Relaxed structures from a DFT study of gaseous InFI; name: fluoroiodoindium

They can include metastable forms and fragments. An ion may have rearranged or come apart. Learned potentials proposed many of the starting structures.

The neutral form of InFI (1 F, 1 I and 1 In atoms, doublet), relaxed in ωB97X-D3(BJ):
3
pbc="F F F"
In -0.722 -0.19 -0.309
F -1.067 0.83 1.331
I 1.789 -0.64 -1.022

The cation of InFI (1 F, 1 I and 1 In atoms, charge +1, singlet), relaxed in ωB97X-D3(BJ):
3
pbc="F F F"
In -0.162 0.068 0.112
F -1.606 0.664 1.128
I 1.768 -0.732 -1.24

The anion of InFI (1 F, 1 I and 1 In atoms, charge -1, singlet), relaxed in ωB97X-D3(BJ):
3
pbc="F F F"
In -1.023 -0.209 -0.386
F -0.764 0.835 1.374
I 1.786 -0.626 -0.988
